Relaxed structures from a DFT study of the (30-34)[1-210] symmetric tilt grain boundary in hcp Zr

They can include metastable forms and reference structures, such as a clean host or a free molecule. Learned potentials proposed many of the starting structures, and made any amorphous part.

One form of the boundary (Zr84), relaxed in r2SCAN:
84
Lattice="3.2451 0 0 0 19.1165 0 0 0 31.9364" pbc="T T T"
Zr 1.623 3.981 0.501
Zr 1.623 7.213 0.66
Zr 0 1.265 1.088
Zr 0 17.201 1.172
Zr 1.623 14.694 2.15
Zr 1.623 11.506 2.244
Zr 0 5.657 2.826
Zr 0 8.825 3.027
Zr 1.623 2.884 3.301
Zr 1.623 18.883 3.38
Zr 0 13.183 4.43
Zr 0 16.456 4.387
Zr 1.623 7.238 5.433
Zr 1.623 10.344 5.362
Zr 0 4.472 5.457
Zr 0 1.331 5.577
Zr 1.623 15.121 6.651
Zr 1.623 18.174 6.881
Zr 0 12.359 7.189
Zr 1.623 2.948 7.61
Zr 0 8.747 7.863
Zr 0 5.68 8.127
Zr 0 0.821 9.337
Zr 1.623 14.011 9.335
Zr 0 16.779 9.343
Zr 1.623 10.928 9.354
Zr 1.623 3.668 10.343
Zr 1.623 6.98 10.395
Zr 0 9.37 11.489
Zr 0 12.518 11.551
Zr 1.623 18.429 11.718
Zr 1.623 15.297 11.957
Zr 0 1.982 12.511
Zr 0 5.179 12.618
Zr 1.623 7.676 13.64
Zr 1.623 10.891 13.735
Zr 0 16.848 14.134
Zr 0 13.628 14.31
Zr 1.623 0.392 14.796
Zr 1.623 3.54 14.877
Zr 0 6.043 15.865
Zr 0 9.218 15.959
Zr 1.623 15.136 16.469
Zr 1.623 11.904 16.628
Zr 0 1.915 17.141
Zr 0 17.851 17.056
Zr 1.623 4.422 18.118
Zr 1.623 7.611 18.212
Zr 0 13.459 18.794
Zr 0 10.291 18.995
Zr 1.623 0.234 19.348
Zr 1.623 16.232 19.27
Zr 0 2.66 20.355
Zr 0 5.934 20.398
Zr 1.623 8.772 21.331
Zr 1.623 11.879 21.402
Zr 0 14.645 21.426
Zr 0 17.785 21.545
Zr 1.623 3.995 22.619
Zr 1.623 0.943 22.849
Zr 0 6.758 23.157
Zr 1.623 16.168 23.578
Zr 0 10.37 23.831
Zr 0 13.436 24.096
Zr 0 2.337 25.312
Zr 1.623 5.105 25.304
Zr 1.623 8.189 25.322
Zr 0 18.295 25.305
Zr 1.623 15.449 26.311
Zr 1.623 12.136 26.363
Zr 0 6.598 27.519
Zr 0 9.747 27.457
Zr 1.623 0.688 27.686
Zr 1.623 3.819 27.925
Zr 0 17.134 28.479
Zr 0 13.938 28.586
Zr 1.623 11.44 29.608
Zr 1.623 8.226 29.703
Zr 0 2.268 30.102
Zr 0 5.489 30.278
Zr 1.623 15.576 30.845
Zr 1.623 18.724 30.764
Zr 0 13.073 31.833
Zr 0 9.898 31.927

One form of the boundary (Zr88), relaxed in r2SCAN:
88
Lattice="3.2451 0 0 0 19.1165 0 0 0 33.4645" pbc="T T T"
Zr 1.623 14.998 0.61
Zr 1.623 18.085 0.738
Zr 0 9.089 0.847
Zr 0 12.248 1.062
Zr 1.623 6.321 1.505
Zr 1.623 3.031 1.836
Zr 0 0.572 3.131
Zr 0 16.637 3.305
Zr 1.623 10.799 3.425
Zr 1.623 13.857 3.367
Zr 0 8.077 3.473
Zr 0 4.868 3.803
Zr 1.623 2.532 5.058
Zr 1.623 6.736 5.602
Zr 0 12.503 5.715
Zr 1.623 18.381 5.759
Zr 0 9.44 6.083
Zr 1.623 15.296 6.071
Zr 0 4.643 7.271
Zr 0 1.502 7.442
Zr 1.623 10.99 8.141
Zr 1.623 7.478 8.262
Zr 0 16.866 8.362
Zr 0 13.757 8.543
Zr 1.623 3.232 9.641
Zr 1.623 0.103 9.669
Zr 0 9.169 10.32
Zr 0 5.877 10.405
Zr 1.623 15.197 10.82
Zr 1.623 11.979 10.899
Zr 0 17.665 11.838
Zr 0 1.707 11.938
Zr 1.623 7.485 12.597
Zr 1.623 4.272 12.689
Zr 0 13.499 13.125
Zr 0 10.249 13.178
Zr 1.623 16.071 14.017
Zr 1.623 0.115 14.186
Zr 0 5.781 14.946
Zr 0 2.637 15.053
Zr 1.623 8.516 15.433
Zr 1.623 11.804 15.363
Zr 0 14.506 16.206
Zr 0 17.655 16.392
Zr 1.623 4.119 17.343
Zr 1.623 1.031 17.47
Zr 0 10.027 17.579
Zr 0 6.869 17.794
Zr 1.623 12.795 18.237
Zr 1.623 16.085 18.568
Zr 0 18.545 19.863
Zr 0 2.48 20.037
Zr 1.623 5.26 20.099
Zr 1.623 8.318 20.157
Zr 0 11.04 20.205
Zr 0 14.249 20.535
Zr 1.623 16.584 21.79
Zr 1.623 12.38 22.334
Zr 0 6.613 22.448
Zr 1.623 0.735 22.491
Zr 1.623 3.821 22.804
Zr 0 9.677 22.815
Zr 0 14.474 24.003
Zr 0 17.614 24.174
Zr 1.623 8.127 24.873
Zr 1.623 11.639 24.994
Zr 0 2.25 25.094
Zr 0 5.36 25.275
Zr 1.623 15.885 26.373
Zr 1.623 19.013 26.401
Zr 0 9.947 27.052
Zr 0 13.239 27.138
Zr 1.623 3.919 27.552
Zr 1.623 7.137 27.631
Zr 0 1.452 28.571
Zr 0 17.409 28.671
Zr 1.623 11.632 29.33
Zr 1.623 14.844 29.421
Zr 0 5.618 29.857
Zr 0 8.868 29.911
Zr 1.623 3.045 30.749
Zr 1.623 19.001 30.918
Zr 0 13.335 31.678
Zr 0 16.479 31.785
Zr 1.623 7.312 32.095
Zr 1.623 10.6 32.165
Zr 0 4.611 32.939
Zr 0 1.462 33.124

One form of the boundary (Zr80), relaxed in r2SCAN:
80
Lattice="3.2451 0 0 0 19.1165 0 0 0 30.4195" pbc="T T T"
Zr 2.434 9.226 0.525
Zr 2.434 12.577 0.529
Zr 0.811 3.595 1.644
Zr 0.811 6.805 1.556
Zr 2.434 16.863 1.866
Zr 2.434 0.827 2.081
Zr 0.811 14.255 2.724
Zr 0.811 11.078 2.789
Zr 2.434 8.527 3.676
Zr 2.434 5.261 3.755
Zr 0.811 18.412 4.318
Zr 0.811 2.473 4.42
Zr 2.434 12.735 5.102
Zr 2.434 15.842 5.053
Zr 0.811 6.978 5.906
Zr 0.811 10.174 5.924
Zr 2.434 0.958 6.641
Zr 2.434 4.189 6.609
Zr 0.811 14.335 7.423
Zr 0.811 17.482 7.396
Zr 2.434 8.617 8.17
Zr 2.434 11.747 8.285
Zr 0.811 5.841 8.746
Zr 0.811 2.668 8.85
Zr 2.434 0.166 9.708
Zr 2.434 16.003 9.671
Zr 0.811 13.252 10.64
Zr 0.811 10.195 10.738
Zr 2.434 7.449 10.84
Zr 2.434 4.269 11.02
Zr 0.811 17.962 11.937
Zr 0.811 1.922 12.205
Zr 2.434 15.226 12.479
Zr 0.811 5.929 12.996
Zr 2.434 11.724 13.178
Zr 2.434 8.64 13.485
Zr 0.811 16.967 14.639
Zr 2.434 0.597 14.688
Zr 2.434 3.751 14.659
Zr 0.811 13.904 14.696
Zr 0.811 6.54 15.739
Zr 0.811 9.89 15.735
Zr 2.434 12.311 16.765
Zr 2.434 15.522 16.854
Zr 0.811 2.254 17.076
Zr 0.811 18.289 17.291
Zr 2.434 4.861 17.934
Zr 2.434 8.038 17.999
Zr 0.811 10.589 18.886
Zr 0.811 13.855 18.965
Zr 2.434 0.704 19.528
Zr 2.434 16.644 19.629
Zr 0.811 3.275 20.263
Zr 0.811 6.381 20.312
Zr 2.434 8.942 21.134
Zr 2.434 12.139 21.115
Zr 0.811 14.927 21.819
Zr 0.811 18.159 21.851
Zr 2.434 1.634 22.606
Zr 2.434 4.781 22.633
Zr 0.811 10.5 23.38
Zr 0.811 7.369 23.495
Zr 2.434 13.275 23.955
Zr 2.434 16.448 24.06
Zr 0.811 3.113 24.881
Zr 0.811 18.951 24.918
Zr 2.434 5.865 25.85
Zr 2.434 8.921 25.948
Zr 0.811 11.667 26.05
Zr 0.811 14.848 26.23
Zr 2.434 1.154 27.146
Zr 2.434 17.194 27.415
Zr 0.811 3.89 27.689
Zr 2.434 13.187 28.206
Zr 0.811 7.392 28.388
Zr 0.811 10.476 28.695
Zr 2.434 2.15 29.848
Zr 2.434 5.212 29.906
Zr 0.811 15.365 29.868
Zr 0.811 18.519 29.898

The cleaved cell (Zr84, net moment 0.1 μB), relaxed in r2SCAN:
84
Lattice="3.2451 0 0 0 19.1165 0 0 0 44.9364" pbc="T T F"
Zr 1.644 13.822 7.074
Zr 1.644 10.572 7.299
Zr 0.021 0.839 7.666
Zr 0.021 16.645 7.656
Zr 1.644 3.579 8.345
Zr 1.644 6.889 8.445
Zr 0.021 12.381 9.255
Zr 0.021 9.237 9.516
Zr 1.644 15.121 9.833
Zr 1.644 18.379 9.767
Zr 0.021 2.008 10.495
Zr 0.021 5.207 10.541
Zr 1.644 7.627 11.714
Zr 1.644 10.819 11.686
Zr 0.021 16.683 12.061
Zr 0.021 13.479 12.183
Zr 1.644 0.301 12.75
Zr 1.644 3.519 12.847
Zr 0.021 5.992 13.908
Zr 0.021 9.163 14.008
Zr 1.644 14.998 14.362
Zr 1.644 11.813 14.597
Zr 0.021 17.747 14.93
Zr 0.021 1.867 15.044
Zr 1.644 4.331 16.132
Zr 1.644 7.549 16.254
Zr 0.021 13.36 16.773
Zr 0.021 10.233 17.044
Zr 1.644 16.141 17.119
Zr 1.644 0.158 17.16
Zr 0.021 2.5 18.344
Zr 0.021 5.833 18.395
Zr 0.021 17.737 19.297
Zr 1.644 8.717 19.435
Zr 1.644 11.91 19.393
Zr 0.021 14.685 19.374
Zr 1.644 3.808 20.608
Zr 1.644 0.735 20.908
Zr 0.021 6.54 21.108
Zr 1.644 16.414 21.529
Zr 0.021 10.554 21.857
Zr 0.021 13.625 22.06
Zr 1.644 8.225 23.064
Zr 0.021 2.302 23.317
Zr 1.644 5.054 23.263
Zr 0.021 18.341 23.429
Zr 1.644 12.275 24.321
Zr 1.644 15.532 24.308
Zr 0.021 9.802 25.263
Zr 0.021 6.673 25.379
Zr 1.644 0.767 25.756
Zr 1.644 3.911 25.92
Zr 0.021 17.215 26.529
Zr 0.021 14.037 26.585
Zr 1.644 11.486 27.465
Zr 1.644 8.298 27.562
Zr 0.021 2.373 28.13
Zr 0.021 5.58 28.222
Zr 1.644 18.838 28.815
Zr 1.644 15.685 28.86
Zr 0.021 13.134 29.742
Zr 0.021 9.966 29.78
Zr 1.644 4.059 30.435
Zr 1.644 7.276 30.492
Zr 0.021 1.388 31.082
Zr 0.021 17.314 31.128
Zr 1.644 14.766 32.013
Zr 1.644 11.589 32.058
Zr 0.021 5.728 32.721
Zr 0.021 8.921 32.76
Zr 1.644 18.961 33.33
Zr 1.644 3.071 33.36
Zr 0.021 13.285 34.354
Zr 0.021 16.47 34.357
Zr 1.644 7.364 35.039
Zr 1.644 10.583 35.08
Zr 0.021 1.474 35.53
Zr 0.021 4.67 35.702
Zr 1.644 14.836 36.542
Zr 1.644 18.147 36.474
Zr 0.021 8.87 37.228
Zr 0.021 12.138 37.206
Zr 1.644 2.9 37.686
Zr 1.644 6.118 37.863

The cleaved cell (Zr84, net moment 0.4 μB), relaxed in r2SCAN with forces of up to 0.10 eV/Å left:
84
Lattice="3.2451 0 0 0 19.1165 0 0 0 44.9364" pbc="T T F"
Zr 3.234 15.655 7.065
Zr 3.231 12.463 7.237
Zr 1.608 2.579 7.74
Zr 1.608 18.434 7.752
Zr 3.232 5.271 8.406
Zr 3.232 8.577 8.48
Zr 1.609 14.211 9.235
Zr 1.61 11.037 9.412
Zr 3.231 1.04 9.862
Zr 3.232 16.913 9.9
Zr 1.61 3.731 10.596
Zr 1.61 6.905 10.592
Zr 3.23 9.402 11.613
Zr 3.233 12.624 11.59
Zr 1.609 15.29 12.22
Zr 1.609 18.483 12.17
Zr 3.231 2.027 12.885
Zr 3.232 5.209 12.941
Zr 1.609 7.756 13.818
Zr 1.608 10.942 13.863
Zr 3.23 16.839 14.443
Zr 3.229 13.618 14.505
Zr 1.607 0.407 15.162
Zr 1.609 3.574 15.204
Zr 3.231 6.125 16.087
Zr 3.23 9.28 16.132
Zr 1.607 15.138 16.716
Zr 1.604 11.932 16.814
Zr 3.228 17.853 17.376
Zr 3.23 1.927 17.478
Zr 1.607 4.477 18.362
Zr 1.607 7.655 18.418
Zr 3.226 13.47 19.023
Zr 3.224 10.325 19.188
Zr 1.602 16.231 19.561
Zr 1.607 0.242 19.676
Zr 3.231 2.713 20.624
Zr 3.227 5.973 20.638
Zr 1.598 8.784 21.516
Zr 1.599 11.862 21.626
Zr 3.223 14.614 21.679
Zr 3.226 17.784 21.876
Zr 1.607 4.066 22.884
Zr 1.605 0.995 23.086
Zr 3.229 6.856 23.415
Zr 1.604 16.1 23.834
Zr 3.214 10.295 24.034
Zr 3.232 13.368 24.336
Zr 3.227 2.352 25.55
Zr 3.229 18.276 25.507
Zr 1.607 5.129 25.569
Zr 1.605 8.181 25.646
Zr 1.609 15.394 26.549
Zr 1.61 12.059 26.599
Zr 3.228 6.584 27.824
Zr 3.231 9.718 27.784
Zr 1.605 0.676 27.896
Zr 1.603 3.803 28.169
Zr 3.226 17.109 28.689
Zr 3.228 13.89 28.811
Zr 1.603 11.425 29.9
Zr 1.606 8.189 30.013
Zr 3.226 2.257 30.344
Zr 3.224 5.441 30.581
Zr 1.602 18.724 30.933
Zr 1.602 15.551 31.035
Zr 3.225 13.078 32.096
Zr 3.224 9.859 32.194
Zr 1.6 3.923 32.76
Zr 1.601 7.124 32.883
Zr 3.223 17.189 33.226
Zr 3.222 1.262 33.256
Zr 1.601 11.57 34.448
Zr 1.602 14.769 34.4
Zr 3.222 5.565 35.117
Zr 3.222 8.821 35.176
Zr 1.599 18.797 35.425
Zr 1.601 2.823 35.688
Zr 3.223 16.452 36.495
Zr 3.223 13.143 36.594
Zr 1.599 7.092 37.287
Zr 1.599 10.398 37.276
Zr 3.222 1.01 37.642
Zr 3.222 4.258 37.872
